Relaxed structures from a DFT study of SiH4 adsorbed on GaAs(100)-(2×2), ending in As dimers with one H each

They can include metastable forms and reference structures, such as a clean host or a free molecule. Learned potentials proposed many of the starting structures, and made any amorphous part.

A slab (As40Ga32H12Si), relaxed in r2SCAN+rVV10 with the first 36 atoms held:
85
Lattice="11.2952 0 0 0 11.2952 0 0 0 31" pbc="T T F"
H 3.93 3.989 5
H 10.189 4.482 5
H 9.578 9.637 5
H 4.541 10.13 5
As 6.582 0.918 6.049
As 1.889 1.906 6.049
As 0.935 6.565 6.049
As 7.537 7.554 6.049
As 3.645 3.647 6.444
As 10.473 4.824 6.444
As 9.293 9.295 6.444
As 4.826 10.472 6.444
Ga 2.819 0.202 7.573
Ga 5.653 2.621 7.573
Ga 0.199 2.83 7.589
Ga 2.625 5.642 7.589
Ga 8.466 5.85 7.573
Ga 0.005 8.269 7.573
Ga 5.846 8.477 7.589
Ga 8.273 11.289 7.589
As 9.883 1.412 8.899
As 7.059 4.236 8.864
As 4.236 7.059 8.899
As 1.412 9.883 8.864
As 4.236 1.412 9.125
As 9.883 7.059 9.125
As 1.412 4.236 9.158
As 7.059 9.883 9.158
Ga 0 0 10.434
Ga 5.648 0 10.434
Ga 2.824 2.824 10.434
Ga 8.471 2.824 10.434
Ga 0 5.648 10.434
Ga 5.648 5.648 10.434
Ga 2.824 8.471 10.434
Ga 8.471 8.471 10.434
As 4.288 4.192 11.839
As 9.831 4.279 11.839
As 9.936 9.839 11.839
As 4.184 9.927 11.839
As 1.453 1.361 11.852
As 7.019 1.461 11.854
As 7.101 7.01 11.853
As 1.371 7.11 11.853
Ga 8.494 0.001 13.114
Ga 11.273 2.821 13.111
Ga 2.846 5.65 13.113
Ga 5.625 8.469 13.113
Ga 5.65 2.849 13.401
Ga 8.472 5.625 13.4
Ga 0.002 8.496 13.402
Ga 2.819 11.268 13.401
As 1.411 4.236 14.439
As 7.061 9.88 14.441
As 9.884 1.412 14.477
As 4.236 7.06 14.477
As 4.234 1.411 14.866
As 7.062 4.239 14.904
As 9.884 7.061 14.87
As 1.41 9.882 14.91
Ga 11.262 0.243 16.101
Ga 8.503 2.586 16.095
Ga 2.583 2.855 16.065
Ga 0.239 5.613 16.07
Ga 5.621 5.891 16.097
Ga 2.857 8.231 16.1
Ga 8.233 8.505 16.076
Ga 5.885 11.261 16.064
As 10.482 3.645 17.221
As 3.648 4.817 17.212
As 4.833 9.294 17.22
As 9.276 10.485 17.221
As 7.535 0.92 17.622
As 0.929 1.914 17.628
As 1.91 6.546 17.622
As 6.573 7.562 17.632
H 9.977 7.151 18.335
H 3.963 4.47 18.649
H 10.161 3.985 18.659
H 4.513 9.642 18.656
H 9.585 10.159 18.665
Si 10.312 7.447 19.753
H 0.081 8.477 19.796
H 10.774 6.207 20.417
H 9.095 7.962 20.427

A slab (As40Ga32H12Si), relaxed in r2SCAN+rVV10 with the first 36 atoms held:
85
Lattice="11.2952 0 0 0 11.2952 0 0 0 31" pbc="T T F"
H 3.93 3.989 5
H 10.189 4.482 5
H 9.578 9.637 5
H 4.541 10.13 5
As 6.582 0.918 6.049
As 1.889 1.906 6.049
As 0.935 6.565 6.049
As 7.537 7.554 6.049
As 3.645 3.647 6.444
As 10.473 4.824 6.444
As 9.293 9.295 6.444
As 4.826 10.472 6.444
Ga 2.819 0.202 7.573
Ga 5.653 2.621 7.573
Ga 0.199 2.83 7.589
Ga 2.625 5.642 7.589
Ga 8.466 5.85 7.573
Ga 0.005 8.269 7.573
Ga 5.846 8.477 7.589
Ga 8.273 11.289 7.589
As 9.883 1.412 8.899
As 7.059 4.236 8.864
As 4.236 7.059 8.899
As 1.412 9.883 8.864
As 4.236 1.412 9.125
As 9.883 7.059 9.125
As 1.412 4.236 9.158
As 7.059 9.883 9.158
Ga 0 0 10.434
Ga 5.648 0 10.434
Ga 2.824 2.824 10.434
Ga 8.471 2.824 10.434
Ga 0 5.648 10.434
Ga 5.648 5.648 10.434
Ga 2.824 8.471 10.434
Ga 8.471 8.471 10.434
As 4.288 4.192 11.839
As 9.832 4.279 11.839
As 9.936 9.84 11.839
As 4.184 9.927 11.839
As 1.454 1.362 11.853
As 7.018 1.462 11.853
As 7.101 7.01 11.854
As 1.371 7.109 11.853
Ga 8.494 0.003 13.112
Ga 11.272 2.82 13.113
Ga 2.847 5.651 13.113
Ga 5.624 8.468 13.114
Ga 5.649 2.847 13.402
Ga 8.47 5.622 13.402
Ga 0.005 8.498 13.401
Ga 2.821 11.269 13.402
As 1.413 4.235 14.439
As 7.06 9.884 14.439
As 9.884 1.41 14.477
As 4.233 7.061 14.48
As 4.235 1.409 14.871
As 7.059 4.234 14.905
As 9.886 7.061 14.866
As 1.413 9.883 14.909
Ga 11.264 0.24 16.102
Ga 8.5 2.581 16.096
Ga 2.586 2.859 16.069
Ga 0.242 5.616 16.067
Ga 5.617 5.887 16.096
Ga 2.854 8.231 16.109
Ga 8.235 8.506 16.066
Ga 5.889 11.259 16.071
As 10.473 3.653 17.213
As 3.639 4.824 17.22
As 4.845 9.285 17.223
As 9.285 10.474 17.223
As 7.543 0.911 17.629
As 0.918 1.925 17.624
As 1.897 6.553 17.632
As 6.585 7.552 17.623
H 1.473 9.954 18.366
H 10.156 4 18.65
H 3.958 4.474 18.655
H 4.549 9.629 18.665
H 9.6 10.126 18.659
H 2.83 0.05 19.804
Si 1.782 10.298 19.779
H 0.552 10.79 20.442
H 2.28 9.082 20.466

A slab (As40Ga32H12Si), relaxed in r2SCAN+rVV10 with the first 36 atoms held:
85
Lattice="11.2952 0 0 0 11.2952 0 0 0 31" pbc="T T F"
H 3.93 3.989 5
H 10.189 4.482 5
H 9.578 9.637 5
H 4.541 10.13 5
As 6.582 0.918 6.049
As 1.889 1.906 6.049
As 0.935 6.565 6.049
As 7.537 7.554 6.049
As 3.645 3.647 6.444
As 10.473 4.824 6.444
As 9.293 9.295 6.444
As 4.826 10.472 6.444
Ga 2.819 0.202 7.573
Ga 5.653 2.621 7.573
Ga 0.199 2.83 7.589
Ga 2.625 5.642 7.589
Ga 8.466 5.85 7.573
Ga 0.005 8.269 7.573
Ga 5.846 8.477 7.589
Ga 8.273 11.289 7.589
As 9.883 1.412 8.899
As 7.059 4.236 8.864
As 4.236 7.059 8.899
As 1.412 9.883 8.864
As 4.236 1.412 9.125
As 9.883 7.059 9.125
As 1.412 4.236 9.158
As 7.059 9.883 9.158
Ga 0 0 10.434
Ga 5.648 0 10.434
Ga 2.824 2.824 10.434
Ga 8.471 2.824 10.434
Ga 0 5.648 10.434
Ga 5.648 5.648 10.434
Ga 2.824 8.471 10.434
Ga 8.471 8.471 10.434
As 4.288 4.192 11.839
As 9.831 4.279 11.839
As 9.935 9.84 11.839
As 4.184 9.927 11.839
As 1.453 1.362 11.853
As 7.019 1.462 11.853
As 7.101 7.009 11.854
As 1.37 7.109 11.853
Ga 8.495 0.003 13.113
Ga 11.271 2.821 13.114
Ga 2.846 5.65 13.112
Ga 5.624 8.468 13.113
Ga 5.653 2.851 13.401
Ga 8.468 5.621 13.403
Ga 0.001 8.495 13.401
Ga 2.822 11.27 13.401
As 1.412 4.236 14.439
As 7.06 9.883 14.439
As 9.88 1.414 14.48
As 4.236 7.058 14.477
As 4.238 1.413 14.866
As 7.061 4.236 14.91
As 9.883 7.057 14.871
As 1.411 9.882 14.904
Ga 11.264 0.239 16.096
Ga 8.502 2.584 16.109
Ga 2.588 2.858 16.065
Ga 0.241 5.612 16.07
Ga 5.616 5.888 16.102
Ga 2.852 8.229 16.096
Ga 8.233 8.507 16.069
Ga 5.889 11.264 16.066
As 10.493 3.637 17.223
As 3.637 4.826 17.222
As 4.825 9.302 17.213
As 9.287 10.473 17.22
As 7.544 0.907 17.632
As 0.938 1.905 17.623
As 1.896 6.559 17.628
As 6.565 7.574 17.623
H 7.132 4.314 18.36
H 4.508 9.649 18.65
H 10.198 3.982 18.665
H 3.952 4.477 18.659
H 9.605 10.123 18.656
Si 7.44 4.663 19.773
H 8.482 5.717 19.797
H 6.208 5.148 20.436
H 7.946 3.45 20.461

A slab (As40Ga32H12Si), relaxed in r2SCAN+rVV10 with the first 36 atoms held:
85
Lattice="11.2952 0 0 0 11.2952 0 0 0 31" pbc="T T F"
H 3.93 3.989 5
H 10.189 4.482 5
H 9.578 9.637 5
H 4.541 10.13 5
As 6.582 0.918 6.049
As 1.889 1.906 6.049
As 0.935 6.565 6.049
As 7.537 7.554 6.049
As 3.645 3.647 6.444
As 10.473 4.824 6.444
As 9.293 9.295 6.444
As 4.826 10.472 6.444
Ga 2.819 0.202 7.573
Ga 5.653 2.621 7.573
Ga 0.199 2.83 7.589
Ga 2.625 5.642 7.589
Ga 8.466 5.85 7.573
Ga 0.005 8.269 7.573
Ga 5.846 8.477 7.589
Ga 8.273 11.289 7.589
As 9.883 1.412 8.899
As 7.059 4.236 8.864
As 4.236 7.059 8.899
As 1.412 9.883 8.864
As 4.236 1.412 9.125
As 9.883 7.059 9.125
As 1.412 4.236 9.158
As 7.059 9.883 9.158
Ga 0 0 10.434
Ga 5.648 0 10.434
Ga 2.824 2.824 10.434
Ga 8.471 2.824 10.434
Ga 0 5.648 10.434
Ga 5.648 5.648 10.434
Ga 2.824 8.471 10.434
Ga 8.471 8.471 10.434
As 4.288 4.192 11.839
As 9.831 4.279 11.839
As 9.935 9.84 11.839
As 4.184 9.927 11.839
As 1.454 1.362 11.853
As 7.018 1.462 11.853
As 7.1 7.01 11.853
As 1.371 7.109 11.854
Ga 8.495 0.003 13.113
Ga 11.273 2.821 13.111
Ga 2.848 5.651 13.114
Ga 5.624 8.468 13.114
Ga 5.651 2.85 13.402
Ga 8.466 5.62 13.401
Ga 0.002 8.496 13.401
Ga 2.823 11.272 13.401
As 1.411 4.236 14.439
As 7.059 9.884 14.439
As 9.883 1.413 14.477
As 4.239 7.057 14.48
As 4.236 1.414 14.871
As 7.058 4.235 14.91
As 9.88 7.058 14.866
As 1.413 9.885 14.904
Ga 11.267 0.242 16.096
Ga 8.503 2.583 16.102
Ga 2.582 2.86 16.07
Ga 0.236 5.613 16.065
Ga 5.617 5.887 16.109
Ga 2.855 8.232 16.096
Ga 8.23 8.503 16.066
Ga 5.886 11.26 16.069
As 10.481 3.645 17.222
As 3.626 4.834 17.223
As 4.832 9.294 17.22
As 9.293 10.465 17.213
As 7.554 0.898 17.623
As 0.927 1.913 17.629
As 1.886 6.567 17.623
As 6.575 7.565 17.632
H 6.988 4.163 18.364
H 9.61 10.118 18.65
H 10.165 3.994 18.658
H 3.921 4.489 18.665
H 4.513 9.644 18.656
H 5.64 2.76 19.801
Si 6.681 3.814 19.777
H 7.914 3.328 20.439
H 6.177 5.026 20.466
